Relaxed surfaces of Ti3N2 (Immm)

Miller indices refer to the conventional cell with roughly a = 3.0 Å, b = 4.1 Å, c = 9.1 Å. A slab's termination, or an adsorbate's site, needn't be the most stable one. Unless it was free, the lattice is the bulk crystal's, which may come from another functional.

A (010) slab (12 N and 18 Ti atoms), relaxed in r2SCAN:
30
Lattice="3.0189 0 0 0 9.0962 0 0 0 25.0248" pbc="T T F"
N 1.509 1.517 7.259
N 1.509 7.579 7.259
Ti 0 2.84 7.42
Ti 0 6.257 7.42
Ti 0 0 7.533
Ti 1.509 1.633 9.431
N 0 3.056 9.41
N 0 6.041 9.41
Ti 1.509 7.463 9.431
Ti 1.509 4.548 9.467
Ti 0 0 11.53
N 1.509 1.474 11.49
Ti 0 2.879 11.469
Ti 0 6.217 11.469
N 1.509 7.622 11.49
N 0 3.074 13.535
Ti 1.509 4.548 13.495
N 0 6.022 13.535
Ti 1.509 1.669 13.556
Ti 1.509 7.427 13.556
Ti 0 0 15.558
N 1.509 1.492 15.615
Ti 0 2.915 15.594
Ti 0 6.181 15.594
N 1.509 7.604 15.615
Ti 1.509 4.548 17.492
Ti 1.509 1.709 17.605
Ti 1.509 7.388 17.605
N 0 3.031 17.766
N 0 6.065 17.766

A (103) slab (12 N and 18 Ti atoms), relaxed in r2SCAN:
30
Lattice="4.1299 0 0 -2.065 6.4181 0 0 0 25.6067" pbc="T T F"
N 2.065 6.34 7.342
N 2.065 2.149 7.362
Ti 0 1.978 7.463
Ti 2.065 0.116 7.576
Ti 2.065 4.224 7.59
Ti 2.065 6.364 9.494
N 2.065 0.024 9.626
Ti 2.065 2.131 9.618
N 2.065 4.262 9.579
Ti 0 4.382 9.677
Ti 2.065 4.205 11.615
Ti 2.065 0.026 11.734
N 2.065 2.135 11.715
Ti 0 2.262 11.84
N 0 4.33 11.764
N 2.065 0.014 13.843
Ti 2.065 2.082 13.767
N 0 2.209 13.892
Ti 0 4.318 13.873
Ti 0 0.139 13.992
Ti 0 6.38 15.93
N 0 0.081 16.028
Ti 0 2.213 15.989
N 0 4.319 15.981
Ti 2.065 4.398 16.113
Ti 0 0.12 18.017
Ti 0 4.228 18.031
Ti 2.065 2.365 18.144
N 0 2.195 18.244
N 2.065 4.422 18.265

A (011) slab (8 N and 12 Ti atoms), relaxed in r2SCAN:
20
Lattice="3.0189 0 0 1.5095 4.9949 0 0 0 28.3653" pbc="T T F"
Ti 3.019 4.305 7.449
N 1.509 3.019 7.826
Ti 3.019 1.707 8.452
N 1.509 0.324 9.147
Ti 1.509 4.038 9.77
Ti 1.509 1.07 11.087
N 1.509 4.788 11.685
Ti 3.019 3.454 12.363
N 1.509 2.082 12.912
Ti 3.019 0.809 13.48
Ti 1.509 2.732 14.885
N 3.019 1.46 15.454
Ti 1.509 0.088 16.002
N 1.509 3.749 16.68
Ti 3.019 2.472 17.279
Ti 1.509 4.499 18.595
N 3.019 3.218 19.219
Ti 1.509 1.835 19.913
N 3.019 0.522 20.539
Ti 3.019 4.231 20.917

A (105) slab (28 N and 42 Ti atoms), relaxed in r2SCAN:
70
Lattice="4.1299 0 0 0 17.6235 0 0 0 25.6073" pbc="T T F"
Ti 0 0.187 7.501
N 0 2.114 7.771
N 2.065 11.107 7.785
Ti 0 11.212 7.997
Ti 2.065 2.204 8.085
N 2.065 4.222 8.312
N 0 13.128 8.322
Ti 0 4.048 8.395
Ti 2.065 12.985 8.381
Ti 2.065 6.132 9.034
Ti 0 14.992 9.059
N 2.065 8.194 9.287
N 0 17.071 9.352
Ti 2.065 17.191 9.525
Ti 0 8.283 9.573
Ti 2.065 10.231 9.637
N 0 10.339 9.847
Ti 0 1.536 9.875
N 2.065 1.591 10.025
Ti 2.065 3.63 10.504
Ti 0 12.428 10.462
N 2.065 5.684 10.98
N 0 14.51 10.998
Ti 0 5.763 11.089
Ti 2.065 14.621 11.129
Ti 2.065 7.711 11.385
Ti 0 16.57 11.381
N 0 7.811 11.523
N 2.065 16.624 11.57
Ti 2.065 1.058 12.043
Ti 0 9.866 11.962
N 2.065 3.111 12.518
N 0 11.913 12.491
Ti 0 3.195 12.673
Ti 2.065 12.008 12.671
Ti 2.065 5.14 12.934
Ti 0 13.951 12.936
N 0 5.225 13.09
N 2.065 14.045 13.116
Ti 0 7.277 13.564
Ti 2.065 16.093 13.645
N 0 9.334 14.037
N 2.065 0.525 14.084
Ti 0 0.624 14.223
Ti 2.065 9.389 14.226
Ti 2.065 2.572 14.519
Ti 0 11.338 14.478
N 0 2.652 14.627
N 2.065 11.449 14.609
Ti 0 4.705 15.103
Ti 2.065 13.531 15.145
N 0 6.744 15.583
Ti 2.065 6.8 15.732
N 2.065 15.62 15.76
Ti 2.065 0.052 16.035
Ti 0 15.728 15.97
Ti 0 8.767 16.083
N 0 0.141 16.32
N 2.065 8.888 16.256
Ti 2.065 10.967 16.548
Ti 0 2.203 16.574
Ti 2.065 4.287 17.212
Ti 0 12.974 17.226
N 0 4.113 17.295
N 2.065 12.831 17.285
Ti 0 6.132 17.522
Ti 2.065 14.747 17.61
N 2.065 6.222 17.836
N 0 14.852 17.822
Ti 2.065 8.148 18.106
